Relaxed structures from a DFT study of these cases:
- N on O's site with added H near the interface of amorphous Al2O3 on bixbyite In2O3(001)
- N on O's site near the interface of amorphous Al2O3 on bixbyite In2O3(001)

They can include metastable forms and reference structures, such as a clean host or a free molecule. Learned potentials proposed many of the starting structures, and made any amorphous part.

A periodic cell (Al44HIn48NO137), relaxed in r2SCAN:
231
Lattice="10.1571 0 0 0 10.1571 0 0 0 26.5713" pbc="T T T"
O 6.497 4.042 0.107
O 1.966 4.519 0.25
O 3.889 9.48 0.335
In 2.685 7.776 0.936
In 7.884 2.704 1.104
In 0.095 4.969 1.07
In 7.612 7.764 1.132
In 0.221 9.837 1.051
In 5.298 0.582 1.238
In 2.714 2.797 1.224
In 5.359 5.445 1.25
O 9.325 1.251 2.076
O 1.211 6.449 2.122
O 6.321 9.108 2.122
O 4.212 4.043 2.214
O 4.018 6.804 2.322
O 1.732 9.181 2.394
O 3.674 1.351 2.531
O 8.748 4.144 2.468
O 6.805 6.349 2.514
O 9.086 8.669 2.455
O 6.516 1.753 2.611
O 1.379 3.651 2.665
In 7.841 0.134 3.312
In 2.669 5.259 3.302
In 0.499 7.776 3.638
In 9.989 2.684 3.668
In 5.533 7.772 3.659
In 4.934 2.693 3.752
In 2.678 0.168 3.978
In 7.808 5.238 4.051
O 4.019 8.74 4.739
O 1.367 1.719 4.808
O 6.46 3.693 4.817
O 9.123 6.825 4.788
O 6.808 9.204 4.841
O 8.758 1.282 4.855
O 3.677 4.158 4.891
O 1.751 6.375 4.861
O 9.226 4.045 5.247
O 6.337 6.454 5.225
O 1.265 9.124 5.195
O 4.12 1.351 5.259
In 0.176 0.512 6.212
In 2.707 2.724 6.207
In 7.795 2.709 6.222
In 5.239 4.917 6.234
In 0.179 5.601 6.204
In 2.695 7.795 6.206
In 7.774 7.795 6.201
In 5.251 9.984 6.195
O 6.357 1.378 7.174
O 1.294 4.07 7.186
O 4.128 6.463 7.194
O 9.2 9.138 7.17
O 1.746 1.301 7.542
O 6.822 4.143 7.548
O 8.752 6.375 7.54
O 3.674 9.226 7.518
O 9.136 1.744 7.629
O 1.358 6.824 7.617
O 6.439 8.768 7.614
O 4.045 3.686 7.662
In 7.774 0.18 8.4
In 2.708 5.275 8.429
In 0.524 2.741 8.731
In 9.976 7.798 8.739
In 5.594 2.725 8.768
In 4.895 7.823 8.752
In 2.714 0.196 9.073
In 7.79 5.266 9.085
O 6.453 6.852 9.84
O 1.363 8.787 9.788
O 6.819 1.301 9.936
O 4.048 1.756 9.916
O 9.136 3.682 9.857
O 1.743 4.172 9.978
O 3.644 6.433 9.965
O 8.744 9.23 9.951
O 1.275 1.43 10.279
O 6.39 4.085 10.297
O 9.229 6.449 10.317
O 4.141 9.19 10.29
In 0.148 10.057 11.224
In 5.234 0.552 11.331
In 2.709 2.691 11.328
In 7.806 2.724 11.271
In 0.161 4.888 11.291
In 5.267 5.642 11.26
In 7.793 7.789 11.307
In 2.7 7.891 11.3
O 4.169 4.065 12.15
O 6.338 9.139 12.226
O 9.198 1.367 12.357
O 1.223 6.443 12.379
N 1.809 9.435 12.521
O 8.77 4.126 12.638
O 6.816 6.372 12.613
O 6.479 1.823 12.655
O 1.374 3.647 12.734
O 4.044 6.89 12.675
O 9.202 8.695 12.717
O 3.703 1.366 12.828
H 1.016 9.017 12.983
In 2.766 5.275 13.339
In 7.742 0.103 13.42
In 4.955 2.76 13.848
In 10.012 2.723 13.909
In 5.513 7.758 13.932
In 0.317 7.423 14.015
In 7.796 5.248 14.148
In 2.608 0.113 14.276
O 3.784 4.244 14.802
O 6.971 8.976 14.889
O 8.777 6.888 14.999
O 4.154 9.027 15.03
O 1.057 1.406 15.098
O 6.703 3.565 15.108
O 8.677 1.108 15.202
O 5.777 1.246 15.224
O 6.019 6.123 15.248
O 2.022 6.272 15.217
O 9.34 4.154 15.326
O 1.067 8.854 15.42
Al 7.244 1.977 15.788
Al 7.937 8.091 15.996
Al 4.771 0.129 16.108
Al 10.13 0.148 16.084
O 3.325 1.145 16.277
Al 5.999 4.739 16.278
Al 3.034 4.901 16.275
O 1.583 3.858 16.436
Al 1.894 2.072 16.733
Al 0.037 4.768 16.725
Al 1.686 7.312 16.681
O 9.117 9.046 16.941
O 4.602 4.064 17.116
O 0.131 6.499 17.219
O 7.442 4.872 17.398
O 7.007 7.591 17.379
O 0.612 1.055 17.534
O 7.298 2.048 17.556
O 2.876 6.135 17.597
O 5.567 9.888 17.603
O 1.464 8.512 18.024
O 9.746 3.929 18.318
Al 7.986 3.462 18.414
Al 7.565 6.312 18.415
Al 9.867 8.116 18.369
O 2.434 2.755 18.475
Al 4.152 3.181 18.563
Al 5.832 8.292 18.604
Al 6.51 0.804 18.723
O 4.125 7.989 18.994
Al 0.747 0.694 19.273
O 5.006 1.805 19.383
Al 1.079 3.577 19.352
Al 3.35 6.214 19.384
O 6.192 6.589 19.423
O 8.886 6.94 19.449
Al 2.586 8.715 19.368
O 4.274 4.558 19.649
O 6.809 9.398 19.617
O 9.738 9.517 19.619
O 6.92 3.901 19.722
O 2.449 0.266 19.772
O 7.716 1.439 20.039
O 0.292 2.182 20.167
O 1.868 4.871 20.242
O 2.084 7.31 20.287
Al 5.935 5.303 20.605
Al 8.234 9.822 20.667
Al 3.931 1.009 20.774
Al 6.484 2.558 20.916
O 4.274 6.253 21.217
Al 8.562 6.772 21.257
Al 3.685 4.241 21.418
O 3.1 2.476 21.507
Al 9.258 2.26 21.559
Al 1.656 6.16 21.634
O 5.536 1.216 21.734
O 7.306 5.665 21.739
O 5.441 3.937 21.788
O 7.899 8.36 21.802
O 3.739 9.489 21.768
O 9.168 0.531 22.019
O 10.048 6.108 22
O 7.755 2.942 22.103
Al 3.99 7.714 22.195
O 0.146 3.382 22.499
O 2.488 4.676 22.687
Al 1.827 2.852 22.808
O 1.496 0.969 22.934
O 2.396 7.353 22.854
Al 6.941 4.231 23.085
Al 2.938 10.151 23.198
Al 6.949 8.288 23.345
Al 0.01 0.076 23.397
Al 9.957 4.947 23.401
Al 5.738 1.184 23.477
O 5.223 7.737 23.485
O 0.113 8.571 23.946
O 6.908 10.018 23.978
O 4.114 0.92 24.115
O 6.172 2.729 24.16
O 8.435 4.662 24.17
O 6.128 5.39 24.166
O 7.955 7.366 24.435
Al 1.759 7.708 24.535
O 1.666 3.149 24.588
O 0.855 5.874 24.556
O 2.499 9.355 24.654
O 9.502 1.059 24.777
Al 4.837 6.362 24.884
Al 2.333 4.871 25.134
O 4.114 4.59 25.29
Al 7.492 5.785 25.267
Al 7.935 0.357 25.37
O 3.141 6.816 25.438
Al 9.455 7.768 25.387
Al 0.479 2.256 25.568
Al 5.279 3.282 25.567
Al 3.24 0.48 25.743
O 6.026 6.742 26.281
O 0.884 8.075 26.315
O 8.619 9.15 26.297
O 4.234 2.018 26.422
O 1.606 1.177 26.519
O 6.956 1.182 26.51
O 9.602 3.235 26.547
O 8.799 6.341 26.541

A periodic cell (Al44HIn48NO137, charge +4, net moment 2 μB), relaxed in r2SCAN:
231
Lattice="10.1571 0 0 0 10.1571 0 0 0 26.5713" pbc="T T T"
O 6.725 4.131 0.044
O 2.146 4.55 0.159
O 3.923 9.345 0.3
In 0.207 4.96 0.983
In 2.657 7.73 0.96
In 0.236 9.797 1.051
In 7.979 2.724 1.151
In 2.775 2.773 1.16
In 5.328 5.409 1.164
In 7.646 7.723 1.163
In 5.283 0.501 1.273
O 9.35 1.237 2.054
O 1.24 6.418 2.107
O 6.358 9.086 2.12
O 4.281 3.981 2.175
O 4.026 6.758 2.299
O 1.75 9.146 2.392
O 3.697 1.315 2.522
O 8.848 4.165 2.457
O 6.788 6.298 2.481
O 9.116 8.649 2.452
O 6.554 1.729 2.569
O 1.44 3.629 2.58
In 7.877 0.126 3.302
In 2.71 5.226 3.276
In 10.052 2.698 3.638
In 5.551 7.732 3.631
In 0.529 7.757 3.626
In 4.976 2.667 3.724
In 2.7 0.158 3.958
In 7.846 5.233 4.005
O 4.058 8.733 4.711
O 8.806 1.284 4.828
O 1.408 1.732 4.798
O 6.497 3.687 4.781
O 9.156 6.819 4.771
O 6.844 9.196 4.822
O 3.712 4.149 4.86
O 1.786 6.36 4.851
O 4.146 1.35 5.249
O 9.27 4.047 5.225
O 6.382 6.451 5.207
O 1.299 9.126 5.178
In 5.284 9.979 6.142
In 0.215 0.522 6.169
In 2.744 2.729 6.178
In 7.836 2.716 6.159
In 5.277 4.916 6.172
In 0.211 5.608 6.174
In 2.729 7.803 6.156
In 7.82 7.794 6.157
O 6.391 1.382 7.133
O 9.263 9.143 7.148
O 1.329 4.092 7.172
O 4.165 6.463 7.156
O 6.862 4.15 7.516
O 8.812 6.396 7.532
O 3.697 9.226 7.497
O 1.762 1.322 7.563
O 9.165 1.762 7.597
O 4.074 3.703 7.633
O 1.418 6.876 7.638
O 6.487 8.774 7.578
In 7.819 0.193 8.297
In 2.751 5.297 8.36
In 5.642 2.743 8.677
In 0.522 2.767 8.679
In 4.957 7.795 8.658
In 10.035 7.825 8.709
In 2.763 0.209 9.035
In 7.834 5.269 9.026
O 6.496 6.838 9.809
O 6.923 1.337 9.88
O 4.099 1.784 9.866
O 9.174 3.715 9.867
O 1.752 4.235 9.93
O 8.762 9.251 9.882
O 3.704 6.404 9.964
O 1.394 8.839 9.995
O 4.227 9.163 10.197
O 1.3 1.449 10.32
O 6.4 4.081 10.279
O 9.283 6.485 10.296
In 5.395 0.502 11.113
In 2.73 2.82 11.158
In 5.302 5.622 11.207
In 7.844 7.788 11.217
In 0.071 10.123 11.153
In 7.814 2.774 11.25
In 0.205 4.967 11.258
In 2.835 7.909 11.258
O 4.167 4.029 12.21
O 6.426 9.128 12.176
O 9.207 1.426 12.381
O 1.312 6.606 12.372
O 3.601 0.941 12.45
O 6.4 1.806 12.607
O 8.787 4.192 12.618
O 6.86 6.365 12.572
O 9.316 8.795 12.597
N 2.737 10.046 12.628
O 1.425 3.736 12.704
O 4.082 6.911 12.701
In 7.781 0.112 13.387
In 2.736 5.375 13.424
In 5 2.873 13.798
In 5.66 7.701 13.821
In 9.996 2.871 13.864
In 0.31 7.597 13.981
In 7.834 5.292 14.163
In 2.212 0.213 14.624
O 3.722 4.269 14.851
O 8.755 7.004 14.941
O 6.885 9.021 14.871
O 6.662 3.546 15.075
O 4.024 8.946 15.14
O 8.487 1.129 15.208
O 5.516 1.29 15.182
O 6.023 6.076 15.232
O 2.008 6.754 15.188
O 0.592 9.28 15.158
O 0.876 1.706 15.258
O 9.315 4.224 15.334
H 3.474 8.173 15.38
Al 7.05 1.943 15.783
Al 7.876 8.129 15.99
Al 4.624 0.178 16.176
Al 9.835 0.315 16.175
Al 6.047 4.705 16.308
O 3.106 1.072 16.379
O 1.548 3.976 16.506
Al 3.16 4.704 16.456
Al 10.063 4.707 16.834
Al 1.723 2.161 16.882
Al 1.668 7.025 16.915
O 8.978 9.088 17.01
O 4.663 3.945 17.179
O 0.059 6.415 17.308
O 6.939 7.548 17.342
O 7.484 4.813 17.408
O 7.185 2.056 17.527
O 5.588 9.925 17.526
O 0.45 1.108 17.634
O 3.022 6.064 17.612
O 1.386 8.481 17.897
O 9.717 3.862 18.427
Al 7.434 6.259 18.416
Al 9.755 8.138 18.374
O 2.369 2.824 18.534
Al 7.948 3.358 18.516
Al 5.822 8.36 18.519
Al 6.454 0.825 18.723
Al 4.121 3.168 18.686
O 4.104 8.15 18.872
O 5.91 6.477 19.255
Al 2.506 8.725 19.256
Al 0.657 0.704 19.373
O 4.917 1.731 19.368
Al 3.749 6.376 19.369
O 8.716 6.955 19.445
Al 1.041 3.57 19.549
O 6.779 9.405 19.585
O 2.362 0.24 19.745
O 6.809 3.919 19.714
O 4.158 4.557 19.739
O 9.702 9.481 19.664
O 7.667 1.493 19.947
O 2.116 7.208 20.064
O 0.252 2.165 20.299
Al 5.858 5.282 20.647
O 1.782 4.706 20.664
Al 8.178 9.86 20.681
Al 3.906 0.96 20.793
Al 6.489 2.569 20.947
O 4.343 6.365 21.195
Al 8.456 6.807 21.27
O 3.065 2.394 21.523
Al 3.595 4.175 21.525
Al 1.495 6.305 21.459
O 5.559 1.187 21.712
O 7.183 5.732 21.747
O 3.696 9.477 21.748
Al 9.321 2.298 21.751
O 5.404 3.915 21.808
O 7.846 8.405 21.799
O 9.946 6.137 21.965
O 9.091 0.552 22.052
O 7.784 3.024 22.066
Al 3.965 7.732 22.219
O 0.214 3.39 22.674
O 2.314 7.303 22.722
O 1.439 0.906 22.948
Al 1.901 2.772 22.963
Al 6.84 4.211 23.114
O 2.819 4.434 23.09
Al 2.888 10.114 23.192
Al 10.11 0.026 23.415
Al 9.885 4.976 23.419
Al 6.97 8.331 23.368
Al 5.699 1.149 23.464
O 5.227 7.825 23.487
O 0.061 8.517 23.933
O 6.894 10.031 24.008
O 4.078 0.874 24.099
O 6.184 2.695 24.118
O 8.322 4.691 24.139
O 5.923 5.337 24.25
O 7.88 7.313 24.449
O 0.874 5.8 24.5
Al 1.718 7.585 24.49
O 2.53 9.217 24.607
O 1.777 2.961 24.724
O 9.486 1.034 24.791
Al 4.924 6.661 24.877
Al 2.494 4.767 24.957
O 3.194 6.65 25.233
Al 7.905 0.4 25.396
Al 7.435 5.681 25.384
Al 9.397 7.755 25.392
Al 0.512 2.155 25.608
O 4.317 4.373 25.596
Al 3.241 0.363 25.739
Al 5.56 2.998 25.733
O 6.039 6.806 26.301
O 0.891 7.989 26.274
O 8.581 9.17 26.307
O 6.877 1.381 26.407
O 1.62 1.04 26.543
O 4.281 1.867 26.45
O 9.685 3.223 26.54
O 8.811 6.323 26.535

A periodic cell (Al44HIn48NO137, charge +4, net moment 2 μB), relaxed in r2SCAN:
231
Lattice="10.1571 0 0 0 10.1571 0 0 0 26.5713" pbc="T T T"
O 6.551 4.075 0.079
O 2.003 4.555 0.285
O 3.909 9.478 0.321
In 2.705 7.787 0.924
In 0.24 9.847 1.036
In 7.91 2.718 1.084
In 0.11 4.987 1.057
In 7.622 7.774 1.119
In 5.319 0.586 1.216
In 2.733 2.802 1.208
In 5.369 5.448 1.232
O 9.344 1.26 2.066
O 1.221 6.456 2.128
O 6.333 9.118 2.116
O 4.232 4.05 2.206
O 4.026 6.811 2.318
O 9.094 8.68 2.446
O 1.744 9.185 2.387
O 3.693 1.354 2.517
O 8.771 4.153 2.457
O 6.81 6.36 2.503
O 6.535 1.764 2.596
O 1.411 3.643 2.673
In 7.851 0.144 3.274
In 2.677 5.268 3.272
In 9.999 2.693 3.63
In 0.503 7.789 3.604
In 5.535 7.782 3.623
In 4.945 2.693 3.712
In 2.683 0.178 3.936
In 7.818 5.25 4.008
O 4.032 8.756 4.738
O 8.762 1.285 4.841
O 1.366 1.722 4.807
O 6.458 3.708 4.793
O 9.133 6.839 4.778
O 6.821 9.225 4.835
O 3.676 4.169 4.884
O 1.757 6.377 4.874
O 9.223 4.056 5.234
O 6.347 6.471 5.215
O 1.271 9.134 5.182
O 4.117 1.365 5.252
In 7.79 2.719 6.148
In 7.785 7.806 6.144
In 5.25 9.992 6.138
In 0.176 0.518 6.154
In 2.701 2.728 6.153
In 5.239 4.928 6.16
In 0.174 5.621 6.153
In 2.691 7.82 6.154
O 6.346 1.386 7.151
O 1.279 4.09 7.154
O 4.127 6.468 7.152
O 9.23 9.146 7.171
O 6.805 4.151 7.527
O 8.768 6.398 7.54
O 3.668 9.226 7.542
O 1.724 1.322 7.574
O 9.116 1.759 7.594
O 6.451 8.777 7.595
O 4.017 3.678 7.657
O 1.381 6.891 7.663
In 7.787 0.191 8.29
In 2.703 5.284 8.305
In 5.594 2.742 8.676
In 0.467 2.768 8.65
In 4.922 7.789 8.653
In 9.97 7.814 8.713
In 2.697 0.2 9.049
In 7.772 5.278 9.019
O 6.443 6.848 9.838
O 6.882 1.331 9.875
O 4.062 1.748 9.948
O 9.11 3.705 9.85
O 1.679 4.262 9.903
O 3.695 6.326 9.921
O 8.701 9.248 9.921
O 1.33 8.826 10.023
O 1.243 1.465 10.318
O 6.345 4.081 10.29
O 9.21 6.488 10.32
O 4.118 9.127 10.282
In 5.388 0.454 11.078
In 2.678 2.888 11.11
In 2.732 7.72 11.147
In 7.751 2.773 11.244
In 0.121 4.933 11.239
In 5.272 5.622 11.241
In 0.011 10.137 11.161
In 7.784 7.785 11.255
O 4.124 4.016 12.227
O 6.376 9.13 12.202
O 1.256 6.541 12.308
O 9.112 1.417 12.381
O 3.235 0.884 12.476
O 6.285 1.789 12.582
O 8.732 4.175 12.611
O 6.778 6.403 12.624
N 2.362 10.134 12.556
O 1.379 3.713 12.688
O 3.993 6.888 12.681
O 9.322 8.823 12.674
In 7.689 0.119 13.414
In 2.679 5.342 13.46
In 9.996 2.81 13.847
In 5.03 2.936 13.843
In 0.256 7.492 13.917
In 5.492 7.73 13.932
In 7.791 5.299 14.151
In 2.41 0.042 14.761
O 3.684 4.211 14.86
O 8.733 6.991 14.94
O 6.879 9.022 14.911
O 4.098 9.062 14.997
O 6.677 3.605 15.088
O 1.827 6.613 15.111
O 8.518 1.17 15.187
O 5.607 1.333 15.188
O 0.942 1.527 15.177
O 9.285 4.153 15.282
O 5.987 6.092 15.27
O 0.69 9.167 15.328
Al 7.1 2.016 15.793
Al 7.876 8.116 16.011
Al 4.78 0.11 16.125
Al 9.803 0.396 16.193
H 0.955 8.793 16.213
O 3.231 1.06 16.407
O 1.508 3.847 16.418
Al 6.092 4.753 16.376
Al 3.162 4.509 16.501
Al 1.8 2.077 16.847
Al 10.019 4.61 16.79
Al 1.659 6.819 16.871
O 9.034 9.089 16.985
O 4.733 3.881 17.162
O 0.024 6.316 17.261
O 7.548 4.775 17.437
O 7.034 7.491 17.381
O 7.226 1.997 17.523
O 0.516 1.071 17.615
O 2.926 5.867 17.616
O 5.617 9.818 17.554
O 1.439 8.365 17.779
O 2.46 2.813 18.443
O 9.73 3.76 18.37
Al 9.809 8.118 18.4
Al 7.614 6.229 18.459
Al 7.978 3.256 18.569
Al 5.853 8.213 18.608
Al 6.49 0.749 18.723
Al 4.215 3.104 18.678
O 4.109 7.905 18.846
Al 2.583 8.666 19.214
Al 0.733 0.683 19.38
O 4.973 1.666 19.362
Al 1.09 3.569 19.423
O 6.196 6.535 19.402
Al 3.365 6.152 19.465
O 8.898 6.936 19.473
O 6.817 9.371 19.615
O 9.758 9.483 19.624
O 2.437 0.198 19.666
O 6.844 3.879 19.724
O 4.278 4.505 19.705
O 7.734 1.498 19.913
O 1.861 4.906 20.212
O 2.045 7.31 20.174
O 0.354 2.171 20.257
Al 5.953 5.305 20.649
Al 8.236 9.798 20.694
Al 3.987 0.947 20.808
Al 6.543 2.559 20.968
O 4.286 6.295 21.177
Al 8.593 6.774 21.306
O 3.141 2.432 21.494
Al 3.751 4.174 21.482
Al 1.669 6.171 21.624
O 5.614 1.199 21.729
Al 9.36 2.272 21.686
O 7.339 5.654 21.729
O 3.753 9.5 21.749
O 5.486 3.931 21.831
O 7.91 8.359 21.811
O 9.177 0.526 22.004
O 10.076 6.104 22.011
O 7.829 2.955 22.094
Al 4.019 7.729 22.215
O 0.215 3.412 22.56
O 2.538 4.664 22.661
O 2.404 7.37 22.807
O 1.495 0.975 22.913
Al 1.885 2.853 22.858
Al 6.988 4.222 23.127
Al 2.939 0 23.191
Al 0.026 0.057 23.408
Al 9.989 4.971 23.444
Al 6.97 8.287 23.377
Al 5.763 1.172 23.497
O 5.246 7.744 23.484
O 0.129 8.555 23.934
O 6.935 10.018 23.984
O 4.119 0.938 24.086
O 6.21 2.727 24.151
O 8.464 4.657 24.188
O 6.157 5.4 24.158
O 7.984 7.351 24.437
Al 1.776 7.704 24.526
O 1.737 3.152 24.624
O 0.906 5.879 24.559
O 2.515 9.354 24.638
O 9.525 1.071 24.758
Al 4.869 6.364 24.892
Al 2.382 4.897 25.181
O 4.16 4.597 25.32
Al 7.508 5.771 25.297
Al 7.962 0.369 25.373
O 3.166 6.813 25.409
Al 9.474 7.77 25.396
Al 0.511 2.26 25.568
Al 5.32 3.279 25.572
Al 3.255 0.482 25.738
O 6.05 6.757 26.281
O 0.911 8.077 26.306
O 8.644 9.161 26.292
O 4.261 2.017 26.41
O 1.627 1.172 26.516
O 6.972 1.204 26.495
O 9.639 3.246 26.541
O 8.824 6.347 26.548

A periodic cell (Al44HIn48NO137, charge +4, net moment 2 μB), relaxed in r2SCAN:
231
Lattice="10.1571 0 0 0 10.1571 0 0 0 26.5713" pbc="T T T"
O 6.551 4.061 0.088
O 2.006 4.555 0.287
O 3.91 9.48 0.33
In 2.712 7.782 0.91
In 0.106 4.992 1.031
In 0.244 9.842 1.018
In 7.917 2.713 1.077
In 7.617 7.77 1.096
In 5.326 0.585 1.21
In 2.733 2.795 1.197
In 5.36 5.438 1.209
O 9.356 1.255 2.07
O 1.218 6.443 2.127
O 6.336 9.113 2.107
O 4.232 4.045 2.205
O 4.023 6.801 2.309
O 9.092 8.674 2.433
O 1.742 9.182 2.388
O 3.694 1.349 2.523
O 8.785 4.146 2.454
O 6.808 6.351 2.488
O 6.539 1.758 2.6
O 1.43 3.614 2.688
In 7.859 0.137 3.255
In 2.676 5.256 3.255
In 10.005 2.687 3.629
In 0.501 7.789 3.584
In 5.536 7.769 3.596
In 4.942 2.688 3.702
In 2.68 0.175 3.932
In 7.817 5.243 3.987
O 4.038 8.749 4.713
O 8.764 1.275 4.837
O 6.456 3.702 4.783
O 9.133 6.836 4.762
O 6.832 9.215 4.818
O 1.365 1.718 4.86
O 3.678 4.164 4.887
O 1.756 6.368 4.863
O 9.22 4.05 5.232
O 6.346 6.465 5.203
O 1.274 9.131 5.187
O 4.112 1.359 5.263
In 7.781 2.709 6.128
In 5.246 4.919 6.148
In 0.169 5.628 6.128
In 2.701 7.799 6.12
In 7.785 7.797 6.126
In 5.272 9.979 6.1
In 0.165 0.507 6.16
In 2.716 2.728 6.163
O 6.341 1.376 7.145
O 1.29 4.109 7.127
O 4.127 6.448 7.143
O 9.22 9.145 7.161
O 6.805 4.139 7.52
O 8.768 6.382 7.525
O 3.702 9.192 7.482
O 9.105 1.76 7.587
O 6.458 8.764 7.579
O 1.7 1.335 7.701
O 4.012 3.668 7.671
O 1.387 6.907 7.667
In 7.771 0.187 8.293
In 2.703 5.292 8.309
In 0.421 2.845 8.595
In 4.944 7.756 8.633
In 5.593 2.732 8.672
In 9.956 7.809 8.693
In 2.788 0.133 8.977
In 7.769 5.267 9.015
O 6.439 6.822 9.825
O 6.84 1.324 9.878
O 9.1 3.7 9.875
O 1.667 4.247 9.888
O 3.68 6.333 9.926
O 8.682 9.213 9.888
O 3.981 1.72 9.951
O 1.361 8.925 10.016
O 4.149 9.111 10.241
O 6.322 4.071 10.278
O 9.21 6.486 10.298
O 0.972 1.644 10.544
In 5.36 0.456 11.118
H 0.372 2.149 11.122
In 2.752 2.968 11.129
In 2.744 7.748 11.168
In 10.11 9.986 11.222
In 7.71 2.774 11.274
In 0.113 4.966 11.269
In 5.267 5.625 11.256
In 7.744 7.761 11.262
O 6.348 9.131 12.214
O 4.159 4.035 12.258
O 1.248 6.58 12.304
O 9.118 1.389 12.36
O 3.229 0.902 12.477
O 6.26 1.8 12.592
O 8.736 4.141 12.623
O 6.771 6.375 12.618
O 9.201 8.726 12.632
N 2.4 10.123 12.589
O 1.37 3.725 12.661
O 3.999 6.901 12.675
In 7.68 0.111 13.448
In 2.671 5.379 13.483
In 10.014 2.788 13.914
In 5.015 2.92 13.915
In 0.236 7.511 13.968
In 5.497 7.719 13.967
In 7.787 5.277 14.163
O 3.66 4.215 14.86
O 8.699 6.961 14.944
O 6.898 9.008 14.92
In 2.355 10.031 14.867
O 4.135 9.034 15.031
O 6.693 3.595 15.114
O 1.869 6.638 15.101
O 0.549 9.205 15.095
O 8.564 1.176 15.18
O 5.658 1.314 15.198
O 1.015 1.557 15.173
O 5.953 6.059 15.248
O 9.31 4.183 15.293
Al 7.149 2.006 15.815
Al 7.901 8.115 16.029
Al 4.789 0.118 16.137
Al 9.885 0.289 16.146
O 3.252 1.046 16.401
O 1.525 3.875 16.429
Al 6.092 4.759 16.39
Al 3.15 4.581 16.504
Al 1.818 2.083 16.816
Al 10.071 4.668 16.79
Al 1.67 6.975 16.846
O 9.036 9.079 17.005
O 4.716 3.911 17.154
O 0.053 6.382 17.235
O 7.548 4.803 17.44
O 7.002 7.488 17.363
O 7.252 2.017 17.544
O 0.542 1.06 17.584
O 2.913 5.946 17.605
O 5.633 9.836 17.566
O 1.471 8.418 17.877
O 2.464 2.812 18.439
O 9.749 3.814 18.366
Al 9.852 8.148 18.395
Al 8 3.31 18.545
Al 7.627 6.264 18.457
Al 5.86 8.228 18.616
Al 6.512 0.758 18.736
Al 4.214 3.113 18.668
O 4.126 7.924 18.892
Al 0.753 0.694 19.346
Al 2.598 8.684 19.272
O 4.993 1.691 19.37
Al 1.104 3.578 19.415
O 6.22 6.551 19.419
Al 3.374 6.171 19.46
O 8.92 6.954 19.465
O 6.832 9.37 19.618
O 9.774 9.504 19.635
O 2.46 0.227 19.704
O 6.872 3.881 19.729
O 4.293 4.521 19.687
O 7.742 1.476 19.952
O 0.353 2.179 20.235
O 1.885 4.902 20.227
O 2.083 7.314 20.231
Al 5.97 5.304 20.645
Al 8.253 9.81 20.689
Al 3.977 0.959 20.802
Al 6.544 2.553 20.962
O 4.303 6.276 21.195
Al 8.604 6.779 21.294
O 3.144 2.451 21.497
Al 3.752 4.201 21.472
Al 1.682 6.171 21.638
O 5.603 1.202 21.732
Al 9.355 2.271 21.661
O 7.353 5.657 21.737
O 5.491 3.932 21.824
O 7.925 8.363 21.81
O 3.764 9.495 21.757
O 9.189 0.531 22.015
O 10.086 6.106 22.013
O 7.828 2.952 22.098
Al 4.027 7.723 22.209
O 0.217 3.403 22.554
O 2.545 4.67 22.681
O 2.422 7.363 22.83
O 1.513 0.974 22.924
Al 1.892 2.854 22.851
Al 6.991 4.222 23.114
Al 2.952 10.15 23.195
Al 0.038 0.06 23.403
Al 9.993 4.965 23.434
Al 6.978 8.287 23.364
Al 5.766 1.171 23.491
O 5.253 7.738 23.486
O 0.141 8.556 23.936
O 6.937 10.015 23.982
O 4.13 0.929 24.099
O 6.214 2.722 24.155
O 8.47 4.655 24.185
O 6.157 5.389 24.162
O 7.987 7.352 24.433
Al 1.784 7.704 24.526
O 1.743 3.151 24.624
O 0.901 5.878 24.568
O 2.52 9.352 24.648
O 9.535 1.062 24.765
Al 4.875 6.371 24.882
Al 2.384 4.891 25.173
O 4.164 4.602 25.341
Al 7.516 5.773 25.279
Al 7.967 0.363 25.364
O 3.171 6.815 25.421
Al 9.482 7.765 25.383
Al 0.517 2.256 25.559
Al 5.324 3.279 25.566
Al 3.263 0.479 25.735
O 6.057 6.758 26.277
O 0.912 8.075 26.314
O 8.649 9.153 26.286
O 4.269 2.015 26.416
O 1.633 1.172 26.518
O 6.987 1.189 26.504
O 9.646 3.238 26.541
O 8.827 6.342 26.541
